Relaxed structures from a DFT study of CH3N(CH3)CH2C(CH3)O adsorbed on Si-terminated NiSi2(111)

They can include metastable forms and reference structures, such as a clean host or a free molecule. Learned potentials proposed many of the starting structures, and made any amorphous part.

A slab (C5H11NNi36OSi72), relaxed in rev-vdW-DF2 with the first 54 atoms held:
126
Lattice="11.5344 0 0 -5.7672 9.9891 0 0 0 27.5" pbc="T T F"
Si 0 2.22 6
Si 3.845 2.22 6
Si 7.69 2.22 6
Si -1.922 5.55 6
Si 1.922 5.55 6
Si 5.767 5.55 6
Si -3.845 8.879 6
Si 0 8.879 6
Si 3.845 8.879 6
Ni 1.922 1.11 6.785
Ni 5.767 1.11 6.785
Ni 9.612 1.11 6.785
Ni 0 4.44 6.785
Ni 3.845 4.44 6.785
Ni 7.69 4.44 6.785
Ni -1.922 7.769 6.785
Ni 1.922 7.769 6.785
Ni 5.767 7.769 6.785
Si 0 0 7.57
Si 3.845 0 7.57
Si 7.69 0 7.57
Si -1.922 3.33 7.57
Si 1.922 3.33 7.57
Si 5.767 3.33 7.57
Si -3.845 6.659 7.57
Si 0 6.659 7.57
Si 3.845 6.659 7.57
Si 1.922 1.11 9.139
Si 5.767 1.11 9.139
Si 9.612 1.11 9.139
Si 0 4.44 9.139
Si 3.845 4.44 9.139
Si 7.69 4.44 9.139
Si -1.922 7.769 9.139
Si 1.922 7.769 9.139
Si 5.767 7.769 9.139
Ni 0 0 9.924
Ni 3.845 0 9.924
Ni 7.69 0 9.924
Ni -1.922 3.33 9.924
Ni 1.922 3.33 9.924
Ni 5.767 3.33 9.924
Ni -3.845 6.659 9.924
Ni 0 6.659 9.924
Ni 3.845 6.659 9.924
Si 0 2.22 10.709
Si 3.845 2.22 10.709
Si 7.69 2.22 10.709
Si -1.922 5.55 10.709
Si 1.922 5.55 10.709
Si 5.767 5.55 10.709
Si -3.845 8.879 10.709
Si 0 8.879 10.709
Si 3.845 8.879 10.709
Si -1.877 3.312 12.276
Si 1.953 3.301 12.278
Si 5.783 3.308 12.275
Si 0.058 6.643 12.272
Si 3.851 6.635 12.273
Si -3.812 6.651 12.278
Si -5.737 9.966 12.28
Si -1.89 9.968 12.281
Si 1.95 9.959 12.271
Ni 7.718 2.175 13.036
Ni 5.762 5.543 13.032
Ni -1.844 5.554 13.026
Ni 0.034 2.195 13.061
Ni 3.877 2.195 13.072
Ni 1.955 5.5 13.114
Ni -3.809 8.863 13.066
Ni 0.037 8.858 13.076
Ni 3.869 8.852 13.063
Si 7.731 4.43 13.646
Si 9.65 1.085 13.845
Si 1.955 1.093 13.87
Si 5.8 1.087 13.86
Si 0.025 4.395 13.918
Si 3.887 4.401 13.905
Si 1.955 7.733 13.866
Si -1.883 7.752 13.871
Si 5.799 7.753 13.851
Si 7.739 2.22 15.407
Si -1.818 5.536 15.434
Si 5.78 5.525 15.434
Si 3.889 8.842 15.445
Si 0.053 2.172 15.464
Si 3.898 2.174 15.479
Si 1.971 5.461 15.51
Si -3.792 8.861 15.461
Si 0.057 8.858 15.46
Ni 7.76 4.508 15.832
Ni 9.648 1.088 16.147
Ni 1.975 1.071 16.176
Ni 5.843 1.105 16.168
Ni 3.938 4.365 16.25
Ni 1.972 7.702 16.172
Ni 5.818 7.742 16.163
Ni -1.868 7.751 16.192
Ni 0.001 4.353 16.272
Si 1.973 3.276 16.948
Si 6.041 3.366 16.943
Si 0.04 6.609 16.896
Si 3.913 6.612 16.907
Si 7.737 6.568 16.858
Si -5.74 9.971 16.891
Si -1.85 9.973 16.913
Si 1.978 9.95 16.872
Si 9.399 3.31 16.997
O 8.524 3.335 18.477
C 7.11 3.594 18.666
N 7.661 6.203 18.898
H -1.948 5.281 19.005
H 5.792 5.251 19.104
H -1.97 7.058 19.244
H 5.99 7.497 19.157
H 6.706 1.551 19.268
C 6.848 4.992 19.29
H -3.946 8.291 19.263
C -2.491 6.116 19.455
C 7.016 7.392 19.53
C 6.604 2.566 19.676
H 5.538 2.733 19.905
H 6.98 4.912 20.388
H -2.559 5.957 20.543
H 7.185 2.633 20.612
H 7.016 7.264 20.625

A slab (C5H11NNi36OSi72), relaxed in rev-vdW-DF2 with the first 54 atoms held:
126
Lattice="11.5344 0 0 -5.7672 9.9891 0 0 0 27.5" pbc="T T F"
Si 0 2.22 6
Si 3.845 2.22 6
Si 7.69 2.22 6
Si -1.922 5.55 6
Si 1.922 5.55 6
Si 5.767 5.55 6
Si -3.845 8.879 6
Si 0 8.879 6
Si 3.845 8.879 6
Ni 1.922 1.11 6.785
Ni 5.767 1.11 6.785
Ni 9.612 1.11 6.785
Ni 0 4.44 6.785
Ni 3.845 4.44 6.785
Ni 7.69 4.44 6.785
Ni -1.922 7.769 6.785
Ni 1.922 7.769 6.785
Ni 5.767 7.769 6.785
Si 0 0 7.57
Si 3.845 0 7.57
Si 7.69 0 7.57
Si -1.922 3.33 7.57
Si 1.922 3.33 7.57
Si 5.767 3.33 7.57
Si -3.845 6.659 7.57
Si 0 6.659 7.57
Si 3.845 6.659 7.57
Si 1.922 1.11 9.139
Si 5.767 1.11 9.139
Si 9.612 1.11 9.139
Si 0 4.44 9.139
Si 3.845 4.44 9.139
Si 7.69 4.44 9.139
Si -1.922 7.769 9.139
Si 1.922 7.769 9.139
Si 5.767 7.769 9.139
Ni 0 0 9.924
Ni 3.845 0 9.924
Ni 7.69 0 9.924
Ni -1.922 3.33 9.924
Ni 1.922 3.33 9.924
Ni 5.767 3.33 9.924
Ni -3.845 6.659 9.924
Ni 0 6.659 9.924
Ni 3.845 6.659 9.924
Si 0 2.22 10.709
Si 3.845 2.22 10.709
Si 7.69 2.22 10.709
Si -1.922 5.55 10.709
Si 1.922 5.55 10.709
Si 5.767 5.55 10.709
Si -3.845 8.879 10.709
Si 0 8.879 10.709
Si 3.845 8.879 10.709
Si 7.716 0.006 12.274
Si -1.892 3.31 12.277
Si 1.957 3.315 12.28
Si 5.817 3.295 12.276
Si -3.81 6.625 12.274
Si 0.036 6.642 12.282
Si 3.871 6.637 12.279
Si -5.746 9.979 12.274
Si -1.886 9.973 12.272
Ni 5.807 5.5 13.041
Ni -3.81 8.858 13.038
Ni 3.854 8.879 13.035
Ni 0.031 2.202 13.055
Ni 3.891 2.196 13.052
Ni 7.744 2.21 13.139
Ni -1.889 5.522 13.056
Ni 1.956 5.53 13.068
Ni 0.039 8.876 13.052
Si 5.783 7.741 13.731
Si 1.961 1.095 13.827
Si -1.878 7.746 13.806
Si 1.953 7.757 13.848
Si 5.808 1.093 13.897
Si 9.673 1.083 13.931
Si 0.029 4.411 13.862
Si 3.886 4.409 13.856
Si 7.732 4.439 13.931
Si 3.907 2.192 15.444
Si 5.816 5.485 15.446
Si -3.82 8.826 15.396
Si 0.061 8.859 15.443
Si 3.866 8.864 15.433
Si 0.066 2.185 15.456
Si 7.77 2.215 15.539
Si -1.861 5.518 15.458
Si 1.975 5.518 15.453
Ni 5.741 7.699 15.954
Ni 1.988 1.056 16.108
Ni -1.861 7.742 16.078
Ni 5.819 1.082 16.22
Ni 0.061 4.401 16.162
Ni 3.888 4.387 16.166
Ni 1.954 7.745 16.156
Ni 9.73 1.06 16.274
Ni 7.753 4.481 16.279
Si -1.85 3.313 16.938
Si 1.968 3.264 16.885
Si 5.815 3.319 16.928
Si 0.024 6.633 16.884
Si 3.892 6.633 16.858
Si -1.917 9.903 16.908
Si 2 9.949 16.909
Si -3.862 6.882 17
Si -5.579 9.779 17.013
O -5.013 9.167 18.51
C -4.197 7.986 18.708
N -2.107 9.612 18.949
H -0.216 8.632 18.973
H 3.633 1.725 19.213
H 5.672 6.693 19.216
H 5.604 0.408 19.282
H 2.021 0.938 19.263
H -2.17 7.53 19.271
C -2.865 8.378 19.384
C -0.718 9.471 19.478
C 3.068 0.849 19.561
C 6.599 7.067 19.678
H 7.219 6.199 19.954
H -3.043 8.525 20.467
H 6.329 7.622 20.593
H -0.761 9.28 20.562
H 3.145 0.771 20.657

A slab (C5H11NNi36OSi72), relaxed in rev-vdW-DF2 with the first 54 atoms held:
126
Lattice="11.5344 0 0 -5.7672 9.9891 0 0 0 27.5" pbc="T T F"
Si 0 2.22 6
Si 3.845 2.22 6
Si 7.69 2.22 6
Si -1.922 5.55 6
Si 1.922 5.55 6
Si 5.767 5.55 6
Si -3.845 8.879 6
Si 0 8.879 6
Si 3.845 8.879 6
Ni 1.922 1.11 6.785
Ni 5.767 1.11 6.785
Ni 9.612 1.11 6.785
Ni 0 4.44 6.785
Ni 3.845 4.44 6.785
Ni 7.69 4.44 6.785
Ni -1.922 7.769 6.785
Ni 1.922 7.769 6.785
Ni 5.767 7.769 6.785
Si 0 0 7.57
Si 3.845 0 7.57
Si 7.69 0 7.57
Si -1.922 3.33 7.57
Si 1.922 3.33 7.57
Si 5.767 3.33 7.57
Si -3.845 6.659 7.57
Si 0 6.659 7.57
Si 3.845 6.659 7.57
Si 1.922 1.11 9.139
Si 5.767 1.11 9.139
Si 9.612 1.11 9.139
Si 0 4.44 9.139
Si 3.845 4.44 9.139
Si 7.69 4.44 9.139
Si -1.922 7.769 9.139
Si 1.922 7.769 9.139
Si 5.767 7.769 9.139
Ni 0 0 9.924
Ni 3.845 0 9.924
Ni 7.69 0 9.924
Ni -1.922 3.33 9.924
Ni 1.922 3.33 9.924
Ni 5.767 3.33 9.924
Ni -3.845 6.659 9.924
Ni 0 6.659 9.924
Ni 3.845 6.659 9.924
Si 0 2.22 10.709
Si 3.845 2.22 10.709
Si 7.69 2.22 10.709
Si -1.922 5.55 10.709
Si 1.922 5.55 10.709
Si 5.767 5.55 10.709
Si -3.845 8.879 10.709
Si 0 8.879 10.709
Si 3.845 8.879 10.709
Si -1.893 3.308 12.264
Si 1.955 3.311 12.267
Si 5.795 3.324 12.277
Si -3.817 6.644 12.277
Si 0.033 6.641 12.267
Si 3.883 6.644 12.274
Si -5.733 9.964 12.274
Si -1.903 9.964 12.282
Si 1.969 9.955 12.277
Ni 0.031 2.202 13.044
Ni 7.716 2.191 13.039
Ni -1.882 5.524 13.047
Ni 1.955 5.53 13.047
Ni 0.036 8.86 13.049
Ni 3.879 2.201 13.055
Ni 5.801 5.552 13.097
Ni -3.832 8.847 13.103
Ni 3.908 8.845 13.104
Si 1.954 1.092 13.836
Si 5.801 1.087 13.834
Si 9.647 1.093 13.831
Si 0.043 4.414 13.828
Si 3.877 4.423 13.841
Si 7.73 4.413 13.81
Si -1.885 7.742 13.827
Si 1.962 7.745 13.839
Si 5.812 7.743 14.001
Si 0.049 2.189 15.407
Si 3.902 2.199 15.431
Si 7.732 2.177 15.409
Si -1.82 5.49 15.418
Si 1.949 5.511 15.424
Si 0.055 8.845 15.423
Si 5.838 5.526 15.494
Si -3.804 8.837 15.505
Si 3.933 8.839 15.5
Ni 1.984 1.082 16.133
Ni 5.809 1.081 16.143
Ni 9.649 1.083 16.132
Ni 0.068 4.384 16.147
Ni 3.897 4.432 16.14
Ni 7.765 4.388 16.085
Ni -1.853 7.718 16.111
Ni 1.976 7.734 16.136
Ni 5.845 7.712 16.456
Si 0.04 0.062 16.889
Si -1.877 3.303 16.876
Si 1.989 3.292 16.857
Si 5.831 3.294 16.891
Si -3.696 6.559 16.879
Si 0.053 6.619 16.903
Si 3.844 6.62 16.898
Si -1.86 9.941 16.893
Si 1.952 9.965 16.852
O 7.62 6.564 18.533
C 6.38 7.342 18.562
H 5.572 5.373 18.845
H 3.978 8.795 18.84
N 3.93 6.667 18.9
H -3.998 9.127 18.977
H 3.434 4.628 19.205
H 2.041 5.755 19.189
C 5.367 6.394 19.204
H 2.406 8.077 19.28
C 3.491 7.993 19.41
C -4.818 8.548 19.424
C 3.08 5.615 19.522
H 5.872 9.23 19.593
H 5.486 6.397 20.307
H -4.462 8.178 20.405
H 3.756 8.075 20.476
H 3.134 5.706 20.618

A slab (C5H11NNi36OSi72), relaxed in rev-vdW-DF2 with the first 54 atoms held:
126
Lattice="11.5344 0 0 -5.7672 9.9891 0 0 0 27.5" pbc="T T F"
Si 0 2.22 6
Si 3.845 2.22 6
Si 7.69 2.22 6
Si -1.922 5.55 6
Si 1.922 5.55 6
Si 5.767 5.55 6
Si -3.845 8.879 6
Si 0 8.879 6
Si 3.845 8.879 6
Ni 1.922 1.11 6.785
Ni 5.767 1.11 6.785
Ni 9.612 1.11 6.785
Ni 0 4.44 6.785
Ni 3.845 4.44 6.785
Ni 7.69 4.44 6.785
Ni -1.922 7.769 6.785
Ni 1.922 7.769 6.785
Ni 5.767 7.769 6.785
Si 0 0 7.57
Si 3.845 0 7.57
Si 7.69 0 7.57
Si -1.922 3.33 7.57
Si 1.922 3.33 7.57
Si 5.767 3.33 7.57
Si -3.845 6.659 7.57
Si 0 6.659 7.57
Si 3.845 6.659 7.57
Si 1.922 1.11 9.139
Si 5.767 1.11 9.139
Si 9.612 1.11 9.139
Si 0 4.44 9.139
Si 3.845 4.44 9.139
Si 7.69 4.44 9.139
Si -1.922 7.769 9.139
Si 1.922 7.769 9.139
Si 5.767 7.769 9.139
Ni 0 0 9.924
Ni 3.845 0 9.924
Ni 7.69 0 9.924
Ni -1.922 3.33 9.924
Ni 1.922 3.33 9.924
Ni 5.767 3.33 9.924
Ni -3.845 6.659 9.924
Ni 0 6.659 9.924
Ni 3.845 6.659 9.924
Si 0 2.22 10.709
Si 3.845 2.22 10.709
Si 7.69 2.22 10.709
Si -1.922 5.55 10.709
Si 1.922 5.55 10.709
Si 5.767 5.55 10.709
Si -3.845 8.879 10.709
Si 0 8.879 10.709
Si 3.845 8.879 10.709
Si -1.879 3.325 12.28
Si 1.96 3.312 12.265
Si 5.801 3.308 12.266
Si -3.809 6.642 12.274
Si 0.029 6.641 12.276
Si 3.876 6.644 12.263
Si -5.717 9.975 12.278
Si -1.891 9.963 12.275
Si 1.941 9.965 12.281
Ni 7.733 2.203 13.045
Ni 1.964 5.527 13.047
Ni 5.793 5.527 13.04
Ni 3.885 8.867 13.042
Ni 0.05 2.211 13.071
Ni 3.881 2.2 13.05
Ni -1.887 5.55 13.094
Ni -3.796 8.849 13.091
Ni 0.011 8.842 13.105
Si 5.808 1.093 13.822
Si 9.661 1.095 13.828
Si 3.879 4.413 13.83
Si 7.725 4.422 13.827
Si 1.966 7.745 13.823
Si 5.801 7.744 13.831
Si 1.974 1.088 13.862
Si 0.045 4.436 13.865
Si -1.895 7.743 13.979
Si 3.911 2.208 15.431
Si 7.755 2.182 15.414
Si 2.021 5.506 15.422
Si 5.799 5.507 15.394
Si 3.908 8.87 15.41
Si 0.095 2.215 15.45
Si -1.867 5.53 15.486
Si -3.796 8.838 15.48
Si 0.036 8.813 15.5
Ni 5.835 1.065 16.11
Ni 9.701 1.098 16.131
Ni 7.738 4.394 16.122
Ni 2.003 7.736 16.109
Ni 5.791 7.742 16.135
Ni 2.016 1.074 16.174
Ni 3.919 4.403 16.15
Ni 0.08 4.463 16.177
Ni -1.916 7.706 16.412
Si 7.625 6.582 16.835
Si 2.024 9.962 16.841
Si -1.849 3.297 16.867
Si 1.984 3.32 16.907
Si 5.831 3.279 16.872
Si 3.883 6.626 16.883
Si -5.702 9.967 16.892
Si -1.82 9.985 16.913
Si 0.149 6.676 16.966
C -1.602 7.327 18.517
O -0.155 7.159 18.566
H -1.968 5.172 18.668
N -1.65 9.877 18.95
H 5.847 1.104 19.118
H 0.399 9.326 19.063
H 2.203 0.78 19.203
C -2.173 6.098 19.223
H 3.585 1.91 19.286
H -3.201 8.501 19.262
C -2.102 8.511 19.337
C 5.504 0.118 19.45
H -3.26 6.161 19.391
C 3.229 0.91 19.57
H -1.665 6.011 20.201
H -1.827 8.37 20.403
H 5.486 0.071 20.551
H 3.262 0.802 20.666
